Relaxed structures from a DFT study of P at the (11-23)[1-100] symmetric tilt grain boundary in hcp Ru

They can include metastable forms and reference structures, such as a clean host or a free molecule. Learned potentials proposed many of the starting structures, and made any amorphous part.

A periodic cell (1 P and 155 Ru atoms), relaxed in r2SCAN with the first 21 atoms held:
156
Lattice="7.0255 -5.8839 0 7.0255 5.8839 0 0 0 26.038" pbc="T T T"
Ru 4.684 -3.165 0
Ru 9.367 -3.165 0
Ru 7.025 2.719 0
Ru 1.209 0.243 0.578
Ru 5.892 0.243 0.578
Ru 10.576 0.243 0.578
Ru 6.915 -2.147 1.208
Ru 4.573 3.737 1.208
Ru 9.257 3.737 1.208
Ru 6.079 -4.632 1.687
Ru 3.737 1.252 1.687
Ru 8.42 1.252 1.687
Ru 7.972 -4.632 24.351
Ru 5.631 1.252 24.351
Ru 10.314 1.252 24.351
Ru 7.135 -2.147 24.83
Ru 4.794 3.737 24.83
Ru 9.478 3.737 24.83
Ru 3.475 0.243 25.46
Ru 8.159 0.243 25.46
Ru 12.842 0.243 25.46
Ru 4.519 -1.291 2.037
Ru 9.203 -1.291 2.036
Ru 6.862 4.592 2.038
Ru 8.402 -3.76 2.565
Ru 6.061 2.128 2.563
Ru 10.742 2.127 2.561
Ru 2.17 -0.331 3.083
Ru 6.853 -0.333 3.084
Ru 11.538 -0.332 3.083
Ru 6.065 -2.786 3.6
Ru 3.724 3.099 3.599
Ru 8.406 3.098 3.597
Ru 6.864 -5.274 4.08
Ru 4.523 0.607 4.083
Ru 9.205 0.609 4.081
Ru 3.73 -1.873 4.546
Ru 8.413 -1.873 4.544
Ru 6.073 4.008 4.547
Ru 2.168 1.546 5.036
Ru 6.856 1.536 5.047
Ru 11.535 1.543 5.035
Ru 1.394 -0.932 5.539
Ru 6.076 -0.926 5.537
Ru 10.761 -0.926 5.534
Ru 6.86 -3.405 6.025
Ru 4.523 2.477 6.023
Ru 9.201 2.477 6.029
Ru 3.733 0 6.514
Ru 8.416 0.001 6.521
Ru 13.094 0.001 6.511
Ru 4.519 -2.487 7.01
Ru 9.205 -2.481 6.999
Ru 6.862 3.404 7.012
Ru 1.397 0.924 7.492
Ru 6.09 0.924 7.507
Ru 10.752 0.919 7.493
Ru 2.177 -1.545 7.988
Ru 6.855 -1.541 7.983
Ru 11.532 -1.54 7.987
Ru 6.075 -4.009 8.485
Ru 3.729 1.874 8.473
Ru 8.43 1.866 8.5
Ru 6.869 5.267 8.949
Ru 4.536 -0.606 8.954
Ru 9.192 -0.608 9.001
Ru 3.754 -3.084 9.434
Ru 8.396 -3.126 9.403
Ru 6.047 2.791 9.439
Ru 2.178 0.322 9.934
Ru 11.55 0.327 9.925
Ru 6.892 0.343 9.97
Ru 6.112 -2.111 10.49
Ru 10.791 -2.137 10.473
Ru 8.411 3.755 10.459
Ru 6.873 -4.597 10.994
Ru 4.517 1.296 10.971
Ru 9.214 1.321 10.96
P 8.386 -1.512 11.289
Ru 3.741 -1.253 11.346
Ru 6.095 4.626 11.339
Ru 9.257 -3.762 11.813
Ru 4.611 -3.74 11.822
Ru 6.938 2.142 11.815
Ru 10.607 -0.298 12.341
Ru 1.204 -0.268 12.436
Ru 5.816 -0.211 12.507
Ru 7.025 -2.678 13.008
Ru 4.694 3.129 13.026
Ru 9.368 3.14 13.025
Ru 8.226 -0.22 13.312
Ru 3.439 -0.253 13.622
Ru 12.795 -0.237 13.602
Ru 4.78 -3.723 14.231
Ru 9.456 -3.743 14.226
Ru 7.125 2.143 14.224
Ru 5.601 -1.255 14.723
Ru 10.282 -1.246 14.669
Ru 7.959 4.636 14.704
Ru 7.173 -4.596 15.043
Ru 9.498 1.29 15.027
Ru 4.84 1.288 15.053
Ru 3.288 -2.142 15.578
Ru 7.98 -2.13 15.565
Ru 5.633 3.755 15.566
Ru 2.502 0.33 16.099
Ru 7.2 0.327 16.059
Ru 11.855 0.329 16.089
Ru 5.63 -3.108 16.617
Ru 10.318 -3.091 16.602
Ru 7.973 2.783 16.603
Ru 4.834 -0.612 17.101
Ru 9.516 -0.611 17.08
Ru 7.172 5.278 17.09
Ru 7.971 -4.001 17.546
Ru 5.631 1.869 17.552
Ru 10.311 1.875 17.561
Ru 7.188 -1.543 18.045
Ru 11.876 -1.547 18.044
Ru 2.506 -1.542 18.051
Ru 3.282 0.928 18.543
Ru 7.967 0.921 18.532
Ru 12.648 0.924 18.542
Ru 4.841 -2.481 19.037
Ru 9.527 -2.478 19.029
Ru 7.184 3.401 19.034
Ru 0.949 -0.002 19.522
Ru 5.634 -0.001 19.523
Ru 10.317 -0.002 19.52
Ru 7.188 -3.404 20.011
Ru 4.845 2.478 20.013
Ru 9.526 2.476 20.014
Ru 3.286 -0.924 20.507
Ru 7.971 -0.926 20.502
Ru 12.656 -0.926 20.504
Ru 2.513 1.544 21.001
Ru 7.197 1.542 20.998
Ru 11.881 1.54 21.001
Ru 5.636 -1.874 21.494
Ru 10.319 -1.874 21.492
Ru 7.977 4.011 21.493
Ru 7.185 -5.275 21.956
Ru 4.844 0.607 21.957
Ru 9.527 0.607 21.955
Ru 7.984 -2.787 22.438
Ru 5.643 3.097 22.439
Ru 10.326 3.097 22.439
Ru 2.513 -0.332 22.956
Ru 7.197 -0.333 22.955
Ru 11.882 -0.333 22.954
Ru 5.649 -3.757 23.478
Ru 3.307 2.128 23.479
Ru 7.991 2.127 23.476
Ru 4.848 -1.293 24.003
Ru 9.531 -1.293 24.003
Ru 7.191 4.591 24.006

A periodic cell (1 P and 155 Ru atoms), relaxed in r2SCAN with the first 21 atoms held:
156
Lattice="7.0255 -5.8839 0 7.0255 5.8839 0 0 0 26.038" pbc="T T T"
Ru 4.684 -3.165 0
Ru 9.367 -3.165 0
Ru 7.025 2.719 0
Ru 1.209 0.243 0.578
Ru 5.892 0.243 0.578
Ru 10.576 0.243 0.578
Ru 6.915 -2.147 1.208
Ru 4.573 3.737 1.208
Ru 9.257 3.737 1.208
Ru 6.079 -4.632 1.687
Ru 3.737 1.252 1.687
Ru 8.42 1.252 1.687
Ru 7.972 -4.632 24.351
Ru 5.631 1.252 24.351
Ru 10.314 1.252 24.351
Ru 7.135 -2.147 24.83
Ru 4.794 3.737 24.83
Ru 9.478 3.737 24.83
Ru 3.475 0.243 25.46
Ru 8.159 0.243 25.46
Ru 12.842 0.243 25.46
Ru 4.507 -1.284 2.031
Ru 9.19 -1.284 2.032
Ru 6.849 4.6 2.03
Ru 8.391 -3.748 2.562
Ru 6.049 2.137 2.559
Ru 10.733 2.134 2.562
Ru 2.147 -0.317 3.079
Ru 6.83 -0.319 3.08
Ru 11.515 -0.32 3.081
Ru 6.037 -2.771 3.595
Ru 10.72 -2.771 3.595
Ru 8.38 3.115 3.593
Ru 6.829 -5.256 4.083
Ru 4.489 0.628 4.081
Ru 9.172 0.627 4.081
Ru 3.693 -1.853 4.54
Ru 8.377 -1.857 4.544
Ru 6.035 4.031 4.541
Ru 2.124 1.566 5.035
Ru 6.81 1.566 5.032
Ru 11.492 1.566 5.036
Ru 1.346 -0.901 5.528
Ru 6.031 -0.902 5.526
Ru 10.714 -0.907 5.534
Ru 6.805 -3.377 6.023
Ru 4.466 2.511 6.024
Ru 9.15 2.507 6.021
Ru 3.67 0.035 6.505
Ru 8.355 0.03 6.509
Ru 13.038 0.029 6.512
Ru 4.46 -2.444 6.997
Ru 9.137 -2.442 7.009
Ru 6.797 3.438 7.001
Ru 1.327 0.968 7.495
Ru 6.012 0.964 7.488
Ru 10.695 0.962 7.491
Ru 2.096 -1.496 7.977
Ru 6.786 -1.498 7.979
Ru 11.459 -1.501 7.996
Ru 5.998 -3.965 8.487
Ru 3.649 1.914 8.487
Ru 8.337 1.907 8.472
Ru 4.436 -0.554 8.937
Ru 9.121 -0.579 8.947
Ru 6.788 5.331 8.952
Ru 8.316 -3.051 9.441
Ru 3.641 -3.039 9.395
Ru 5.983 2.835 9.415
Ru 6.756 0.377 9.94
Ru 2.081 0.394 9.96
Ru 11.454 0.366 9.952
Ru 8.341 3.796 10.427
Ru 5.941 -2.086 10.467
Ru 10.638 -2.091 10.499
Ru 6.76 -4.586 11.01
Ru 9.142 1.319 10.961
Ru 4.4 1.366 10.969
Ru 3.621 -1.17 11.336
Ru 5.986 4.675 11.342
Ru 8.303 -1.197 11.376
Ru 6.874 2.229 11.787
Ru 11.398 2.212 11.806
Ru 9.117 -3.669 11.918
Ru 1.186 -0.25 12.441
Ru 10.571 -0.221 12.45
Ru 5.853 -0.101 12.43
P 6.721 -2.566 12.66
Ru 9.214 3.147 12.907
Ru 4.724 3.114 13.051
Ru 12.875 -0.374 13.684
Ru 3.476 -0.343 13.663
Ru 8.171 -0.308 13.695
Ru 5.036 -3.788 14.12
Ru 2.551 2.08 14.244
Ru 7.186 2.086 14.237
Ru 5.795 -1.299 14.646
Ru 10.39 -1.291 14.713
Ru 8.069 4.582 14.722
Ru 4.901 1.216 15.048
Ru 9.641 1.237 14.999
Ru 7.302 -4.707 15.096
Ru 3.421 -2.204 15.519
Ru 8.084 -2.167 15.609
Ru 5.702 3.691 15.591
Ru 2.595 0.256 16.129
Ru 7.284 0.284 16.117
Ru 11.948 0.288 16.102
Ru 5.726 -3.146 16.604
Ru 3.377 2.747 16.636
Ru 8.062 2.742 16.606
Ru 4.929 -0.661 17.071
Ru 9.599 -0.641 17.098
Ru 7.251 5.253 17.095
Ru 10.387 1.827 17.538
Ru 8.052 -4.056 17.576
Ru 5.706 1.823 17.56
Ru 2.587 -1.585 18.042
Ru 7.26 -1.584 18.06
Ru 11.95 -1.579 18.058
Ru 12.715 0.896 18.547
Ru 3.359 0.888 18.557
Ru 8.037 0.891 18.552
Ru 4.902 -2.513 19.026
Ru 9.59 -2.513 19.041
Ru 7.25 3.364 19.034
Ru 1.007 -0.034 19.531
Ru 5.693 -0.036 19.525
Ru 10.376 -0.026 19.532
Ru 7.239 -3.433 20.022
Ru 4.899 2.453 20.019
Ru 9.581 2.454 20.016
Ru 3.336 -0.957 20.505
Ru 8.02 -0.952 20.513
Ru 12.705 -0.953 20.51
Ru 2.555 1.519 21.002
Ru 7.236 1.519 21.004
Ru 11.923 1.52 21.001
Ru 5.673 -1.896 21.491
Ru 10.356 -1.892 21.498
Ru 8.016 3.988 21.497
Ru 7.218 -5.297 21.958
Ru 4.875 0.59 21.959
Ru 9.559 0.592 21.961
Ru 8.013 -2.797 22.446
Ru 5.67 3.087 22.445
Ru 10.356 3.086 22.445
Ru 2.534 -0.344 22.956
Ru 7.218 -0.343 22.957
Ru 11.901 -0.342 22.958
Ru 5.663 -3.768 23.476
Ru 3.321 2.115 23.477
Ru 8.004 2.116 23.478
Ru 4.858 -1.298 24.004
Ru 9.543 -1.297 24.008
Ru 7.2 4.586 24.007

A periodic cell (1 P and 155 Ru atoms), relaxed in r2SCAN with the first 21 atoms held:
156
Lattice="7.0255 -5.8839 0 7.0255 5.8839 0 0 0 26.038" pbc="T T T"
Ru 4.684 -3.165 0
Ru 9.367 -3.165 0
Ru 7.025 2.719 0
Ru 1.209 0.243 0.578
Ru 5.892 0.243 0.578
Ru 10.576 0.243 0.578
Ru 6.915 -2.147 1.208
Ru 4.573 3.737 1.208
Ru 9.257 3.737 1.208
Ru 6.079 -4.632 1.687
Ru 3.737 1.252 1.687
Ru 8.42 1.252 1.687
Ru 7.972 -4.632 24.351
Ru 5.631 1.252 24.351
Ru 10.314 1.252 24.351
Ru 7.135 -2.147 24.83
Ru 4.794 3.737 24.83
Ru 9.478 3.737 24.83
Ru 3.475 0.243 25.46
Ru 8.159 0.243 25.46
Ru 12.842 0.243 25.46
Ru 4.518 -1.293 2.036
Ru 9.2 -1.291 2.032
Ru 6.856 4.596 2.034
Ru 8.399 -3.756 2.56
Ru 6.058 2.129 2.562
Ru 10.741 2.13 2.561
Ru 2.165 -0.328 3.081
Ru 6.851 -0.333 3.087
Ru 11.536 -0.329 3.079
Ru 6.06 -2.784 3.599
Ru 3.719 3.1 3.599
Ru 8.403 3.093 3.606
Ru 6.859 -5.275 4.079
Ru 4.516 0.61 4.08
Ru 9.198 0.611 4.084
Ru 3.725 -1.872 4.542
Ru 8.406 -1.87 4.542
Ru 6.066 4.011 4.541
Ru 2.161 1.545 5.035
Ru 6.846 1.542 5.043
Ru 11.527 1.537 5.037
Ru 1.388 -0.921 5.537
Ru 6.07 -0.926 5.532
Ru 10.753 -0.927 5.528
Ru 6.85 -3.4 6.016
Ru 4.51 2.483 6.021
Ru 9.197 2.48 6.022
Ru 3.718 0.004 6.514
Ru 8.405 -0.008 6.525
Ru 13.089 0 6.513
Ru 4.51 -2.476 7.002
Ru 9.194 -2.473 7.027
Ru 6.856 3.403 7.003
Ru 1.375 0.914 7.482
Ru 6.048 0.937 7.498
Ru 10.761 0.932 7.489
Ru 2.156 -1.542 7.996
Ru 6.856 -1.538 8
Ru 11.533 -1.539 7.985
Ru 6.062 -4.018 8.475
Ru 3.756 1.875 8.496
Ru 8.409 1.872 8.483
Ru 4.517 -0.613 8.941
Ru 9.203 -0.597 8.926
Ru 6.859 5.271 8.95
P 8.275 -3.216 9.251
Ru 3.71 -3.096 9.43
Ru 6.066 2.794 9.431
Ru 6.84 0.341 9.943
Ru 11.527 0.335 9.929
Ru 2.166 0.342 9.962
Ru 6.029 -2.111 10.493
Ru 10.773 -2.13 10.457
Ru 8.404 3.757 10.477
Ru 6.844 -4.599 10.969
Ru 4.52 1.293 11.006
Ru 9.192 1.271 11.004
Ru 3.751 -1.257 11.328
Ru 8.404 -1.317 11.281
Ru 6.038 4.639 11.334
Ru 4.566 -3.743 11.817
Ru 9.217 -3.688 11.766
Ru 6.917 2.15 11.813
Ru 10.601 -0.273 12.412
Ru 1.205 -0.223 12.436
Ru 5.885 -0.242 12.456
Ru 7.029 -2.72 13.04
Ru 4.712 3.144 13.046
Ru 9.366 3.163 13.021
Ru 8.191 -0.251 13.527
Ru 3.475 -0.252 13.594
Ru 12.84 -0.254 13.615
Ru 9.486 -3.752 14.173
Ru 4.8 -3.741 14.224
Ru 7.143 2.133 14.224
Ru 5.627 -1.259 14.711
Ru 10.314 -1.258 14.696
Ru 7.976 4.629 14.7
Ru 9.531 1.284 15.045
Ru 7.196 -4.602 15.053
Ru 4.856 1.281 15.053
Ru 3.313 -2.134 15.575
Ru 8.006 -2.142 15.566
Ru 5.653 3.747 15.575
Ru 2.518 0.328 16.091
Ru 7.21 0.321 16.084
Ru 11.885 0.326 16.1
Ru 5.648 -3.102 16.616
Ru 10.329 -3.103 16.601
Ru 7.991 2.778 16.61
Ru 4.85 -0.613 17.097
Ru 9.536 -0.616 17.088
Ru 7.193 5.271 17.093
Ru 7.986 -4.013 17.552
Ru 5.646 1.867 17.558
Ru 10.328 1.871 17.559
Ru 2.521 -1.545 18.047
Ru 7.205 -1.547 18.048
Ru 11.89 -1.549 18.049
Ru 3.296 0.924 18.542
Ru 7.982 0.921 18.54
Ru 12.665 0.921 18.545
Ru 4.855 -2.483 19.038
Ru 9.54 -2.483 19.031
Ru 7.197 3.4 19.035
Ru 0.963 -0.003 19.525
Ru 5.647 -0.003 19.525
Ru 10.33 -0.003 19.524
Ru 7.197 -3.408 20.014
Ru 4.855 2.475 20.015
Ru 9.539 2.475 20.014
Ru 3.297 -0.929 20.506
Ru 7.981 -0.931 20.505
Ru 12.665 -0.93 20.506
Ru 2.522 1.541 21.001
Ru 7.206 1.54 21.001
Ru 11.889 1.539 21.003
Ru 5.644 -1.876 21.495
Ru 10.327 -1.875 21.494
Ru 7.985 4.008 21.494
Ru 7.192 -5.277 21.958
Ru 4.85 0.606 21.957
Ru 9.534 0.607 21.957
Ru 7.99 -2.787 22.44
Ru 5.649 3.097 22.44
Ru 10.332 3.097 22.44
Ru 2.518 -0.333 22.955
Ru 7.202 -0.333 22.955
Ru 11.886 -0.333 22.955
Ru 5.652 -3.758 23.478
Ru 3.309 2.126 23.478
Ru 7.994 2.126 23.477
Ru 4.851 -1.293 24.006
Ru 9.534 -1.293 24.005
Ru 7.193 4.591 24.005

A periodic cell (1 P and 156 Ru atoms), relaxed in r2SCAN with the first 21 atoms held:
157
Lattice="7.0255 -5.8839 0 7.0255 5.8839 0 0 0 26.038" pbc="T T T"
Ru 4.684 -3.165 0
Ru 9.367 -3.165 0
Ru 7.025 2.719 0
Ru 1.209 0.243 0.578
Ru 5.892 0.243 0.578
Ru 10.576 0.243 0.578
Ru 6.915 -2.147 1.208
Ru 4.573 3.737 1.208
Ru 9.257 3.737 1.208
Ru 6.079 -4.632 1.687
Ru 3.737 1.252 1.687
Ru 8.42 1.252 1.687
Ru 7.972 -4.632 24.351
Ru 5.631 1.252 24.351
Ru 10.314 1.252 24.351
Ru 7.135 -2.147 24.83
Ru 4.794 3.737 24.83
Ru 9.478 3.737 24.83
Ru 3.475 0.243 25.46
Ru 8.159 0.243 25.46
Ru 12.842 0.243 25.46
Ru 4.516 -1.292 2.022
Ru 9.199 -1.293 2.02
Ru 6.858 4.59 2.021
Ru 8.402 -3.76 2.546
Ru 6.061 2.124 2.547
Ru 10.744 2.124 2.547
Ru 2.168 -0.336 3.07
Ru 6.852 -0.335 3.067
Ru 11.537 -0.334 3.068
Ru 6.065 -2.79 3.582
Ru 3.723 3.093 3.58
Ru 8.405 3.092 3.579
Ru 6.865 -5.282 4.062
Ru 4.523 0.601 4.064
Ru 9.208 0.6 4.059
Ru 3.731 -1.881 4.522
Ru 8.415 -1.88 4.519
Ru 6.072 4.005 4.52
Ru 2.168 1.535 5.01
Ru 6.851 1.537 5.013
Ru 11.536 1.539 5.012
Ru 1.392 -0.934 5.505
Ru 6.077 -0.933 5.507
Ru 10.761 -0.932 5.507
Ru 6.859 -3.414 5.994
Ru 4.523 2.472 5.994
Ru 9.206 2.467 5.989
Ru 3.731 -0.009 6.485
Ru 8.411 -0.011 6.475
Ru 13.098 -0.015 6.484
Ru 4.52 -2.485 6.974
Ru 9.202 -2.488 6.967
Ru 6.865 3.384 6.964
Ru 1.395 0.913 7.454
Ru 6.078 0.907 7.469
Ru 10.765 0.92 7.464
Ru 2.173 -1.56 7.93
Ru 6.861 -1.556 7.947
Ru 11.535 -1.543 7.95
Ru 6.072 -4.005 8.437
Ru 8.416 1.838 8.432
Ru 3.732 1.867 8.418
Ru 4.522 -0.616 8.926
Ru 9.212 -0.625 8.894
Ru 6.859 5.267 8.912
Ru 3.727 -3.109 9.4
Ru 8.42 -3.117 9.393
Ru 6.074 2.783 9.381
Ru 2.196 0.298 9.874
Ru 6.848 0.314 9.936
Ru 11.546 0.32 9.907
Ru 8.419 3.677 10.339
Ru 6.066 -2.144 10.399
Ru 10.737 -2.138 10.432
Ru 6.865 -4.635 10.882
Ru 4.513 1.31 10.877
Ru 9.22 1.246 10.95
Ru 3.733 -1.259 11.348
Ru 8.457 -1.244 11.273
Ru 6.05 4.604 11.301
Ru 9.298 -3.776 11.8
Ru 4.569 -3.744 11.806
Ru 6.934 2.149 11.784
Ru 1.358 -0.536 12.219
Ru 10.611 -0.311 12.373
Ru 5.783 -0.062 12.533
Ru 6.941 -2.48 12.908
Ru 9.347 3.036 12.989
Ru 4.69 3.079 13.025
P 7.461 -4.639 13.161
Ru 8.171 -0.155 13.522
Ru 3.413 -0.321 13.697
Ru 12.769 -0.344 13.7
Ru 4.776 -3.723 14.24
Ru 7.11 2.148 14.238
Ru 9.507 -3.698 14.272
Ru 5.62 -1.238 14.74
Ru 10.323 -1.23 14.7
Ru 7.99 4.63 14.735
Ru 4.822 1.271 15.086
Ru 9.532 1.301 15.121
Ru 7.116 -4.614 15.323
Ru 3.296 -2.118 15.602
Ru 7.982 -2.104 15.618
Ru 5.634 3.742 15.606
Ru 2.504 0.34 16.146
Ru 7.197 0.339 16.113
Ru 11.839 0.337 16.136
Ru 7.972 2.807 16.627
Ru 5.6 -3.067 16.677
Ru 10.324 -3.081 16.655
Ru 4.834 -0.588 17.141
Ru 9.514 -0.603 17.112
Ru 7.191 5.28 17.14
Ru 7.994 -3.987 17.65
Ru 5.631 1.872 17.587
Ru 10.305 1.881 17.61
Ru 2.509 -1.529 18.084
Ru 7.187 -1.535 18.083
Ru 11.882 -1.539 18.085
Ru 3.287 0.941 18.581
Ru 7.967 0.929 18.573
Ru 12.651 0.935 18.581
Ru 4.841 -2.473 19.077
Ru 9.541 -2.46 19.076
Ru 7.188 3.396 19.066
Ru 10.322 0.007 19.547
Ru 0.952 0.001 19.561
Ru 5.639 0.007 19.558
Ru 4.847 2.486 20.043
Ru 9.525 2.481 20.043
Ru 7.185 -3.4 20.055
Ru 3.287 -0.92 20.533
Ru 7.971 -0.923 20.53
Ru 12.659 -0.923 20.526
Ru 7.201 1.546 21.023
Ru 11.883 1.546 21.027
Ru 2.517 1.553 21.031
Ru 5.635 -1.865 21.522
Ru 10.323 -1.867 21.521
Ru 7.979 4.016 21.521
Ru 7.186 -5.273 21.976
Ru 4.844 0.611 21.976
Ru 9.528 0.61 21.972
Ru 7.988 -2.78 22.459
Ru 5.647 3.101 22.458
Ru 10.329 3.102 22.456
Ru 2.517 -0.328 22.971
Ru 7.201 -0.328 22.971
Ru 11.884 -0.329 22.97
Ru 5.648 -3.754 23.491
Ru 3.307 2.129 23.493
Ru 7.991 2.128 23.49
Ru 4.852 -1.29 24.02
Ru 9.536 -1.289 24.021
Ru 7.194 4.592 24.021

A slab (1 P and 156 Ru atoms, net moment 1.4 μB), relaxed in r2SCAN with the first 21 atoms held:
157
Lattice="7.0255 -5.8839 0 7.0255 5.8839 0 0 0 37.92" pbc="T T F"
Ru 7.97 -4.627 17.519
Ru 5.629 1.257 17.519
Ru 10.313 1.257 17.519
Ru 7.13 -2.144 17.993
Ru 4.789 3.74 17.993
Ru 9.473 3.74 17.993
Ru 3.472 0.247 18.628
Ru 8.156 0.247 18.628
Ru 12.84 0.247 18.628
Ru 4.683 -3.158 19.201
Ru 9.366 -3.158 19.201
Ru 7.024 2.726 19.201
Ru 1.205 0.25 19.782
Ru 5.889 0.25 19.782
Ru 10.573 0.25 19.782
Ru 6.915 -2.14 20.409
Ru 4.573 3.744 20.409
Ru 9.257 3.744 20.409
Ru 6.074 -4.626 20.891
Ru 3.732 1.258 20.891
Ru 8.415 1.258 20.891
P 9.349 -1.966 5.8
Ru 4.83 3.143 6.436
Ru 7.177 -2.794 6.47
Ru 9.544 3.113 6.496
Ru 7.953 -0.275 6.887
Ru 12.676 -0.268 6.942
Ru 3.281 -0.324 6.952
Ru 7.193 2.204 7.345
Ru 4.852 -3.688 7.354
Ru 9.553 -3.715 7.353
Ru 5.626 -1.206 7.749
Ru 10.328 -1.191 7.83
Ru 7.95 4.669 7.784
Ru 4.873 1.287 8.238
Ru 7.237 -4.613 8.257
Ru 9.551 1.273 8.273
Ru 3.305 -2.164 8.797
Ru 7.984 -2.153 8.776
Ru 5.634 3.739 8.765
Ru 2.499 0.3 9.277
Ru 7.18 0.337 9.266
Ru 11.884 0.343 9.272
Ru 5.638 -3.067 9.737
Ru 7.974 2.802 9.736
Ru 10.311 -3.071 9.751
Ru 4.866 -0.606 10.233
Ru 7.199 5.275 10.246
Ru 9.543 -0.604 10.263
Ru 7.978 -4.018 10.741
Ru 5.629 1.87 10.728
Ru 10.316 1.872 10.75
Ru 2.511 -1.546 11.232
Ru 7.2 -1.546 11.217
Ru 11.876 -1.544 11.227
Ru 3.301 0.923 11.702
Ru 7.979 0.929 11.699
Ru 12.666 0.931 11.707
Ru 4.858 -2.474 12.196
Ru 9.539 -2.479 12.203
Ru 7.196 3.409 12.2
Ru 0.957 0.013 12.697
Ru 5.641 0.013 12.694
Ru 10.323 0.015 12.704
Ru 7.192 -3.4 13.185
Ru 4.851 2.484 13.184
Ru 9.531 2.48 13.192
Ru 3.294 -0.927 13.672
Ru 7.976 -0.926 13.671
Ru 12.661 -0.925 13.669
Ru 2.522 1.546 14.163
Ru 7.203 1.544 14.16
Ru 11.886 1.547 14.166
Ru 5.64 -1.873 14.657
Ru 10.322 -1.873 14.66
Ru 7.98 4.012 14.66
Ru 7.189 -5.272 15.127
Ru 4.847 0.611 15.126
Ru 9.529 0.611 15.129
Ru 7.989 -2.78 15.605
Ru 5.646 3.105 15.607
Ru 10.329 3.106 15.607
Ru 2.513 -0.328 16.122
Ru 7.196 -0.328 16.123
Ru 11.88 -0.327 16.122
Ru 5.647 -3.752 16.642
Ru 3.306 2.131 16.64
Ru 7.989 2.132 16.642
Ru 4.848 -1.285 17.171
Ru 9.532 -1.286 17.171
Ru 7.189 4.597 17.17
Ru 4.514 -1.284 21.235
Ru 9.198 -1.284 21.236
Ru 6.855 4.6 21.236
Ru 8.397 -3.751 21.764
Ru 6.054 2.133 21.764
Ru 10.738 2.133 21.764
Ru 2.165 -0.324 22.285
Ru 6.849 -0.325 22.285
Ru 11.533 -0.325 22.285
Ru 6.061 -2.779 22.797
Ru 3.719 3.105 22.797
Ru 8.402 3.105 22.797
Ru 6.857 -5.274 23.284
Ru 4.515 0.61 23.284
Ru 9.199 0.61 23.284
Ru 3.724 -1.869 23.748
Ru 8.408 -1.869 23.748
Ru 6.066 4.015 23.748
Ru 2.16 1.55 24.238
Ru 6.844 1.55 24.238
Ru 11.527 1.55 24.238
Ru 1.385 -0.917 24.731
Ru 6.068 -0.917 24.731
Ru 10.752 -0.917 24.731
Ru 6.853 -3.392 25.218
Ru 4.511 2.492 25.218
Ru 9.195 2.492 25.218
Ru 3.724 0.007 25.717
Ru 8.407 0.007 25.717
Ru 13.091 0.007 25.717
Ru 4.51 -2.477 26.213
Ru 9.194 -2.477 26.213
Ru 6.852 3.407 26.213
Ru 1.381 0.932 26.687
Ru 6.065 0.932 26.687
Ru 10.749 0.932 26.687
Ru 2.16 -1.534 27.176
Ru 6.843 -1.534 27.176
Ru 11.527 -1.534 27.176
Ru 6.079 -4.006 27.674
Ru 3.737 1.878 27.674
Ru 8.421 1.878 27.674
Ru 4.506 -0.596 28.173
Ru 9.189 -0.597 28.173
Ru 6.848 5.287 28.173
Ru 3.713 -3.075 28.661
Ru 8.397 -3.075 28.661
Ru 6.055 2.809 28.661
Ru 2.178 0.325 29.123
Ru 6.861 0.325 29.123
Ru 11.545 0.325 29.123
Ru 6.091 -2.137 29.664
Ru 10.775 -2.137 29.664
Ru 8.433 3.747 29.664
Ru 6.817 -4.616 30.136
Ru 4.475 1.268 30.136
Ru 9.159 1.268 30.136
Ru 3.74 -1.195 30.556
Ru 8.424 -1.195 30.556
Ru 6.082 4.689 30.556
Ru 4.489 -3.706 30.973
Ru 9.173 -3.705 30.973
Ru 6.831 2.178 30.973
Ru 1.385 -0.274 31.426
Ru 6.069 -0.274 31.426
Ru 10.752 -0.274 31.426
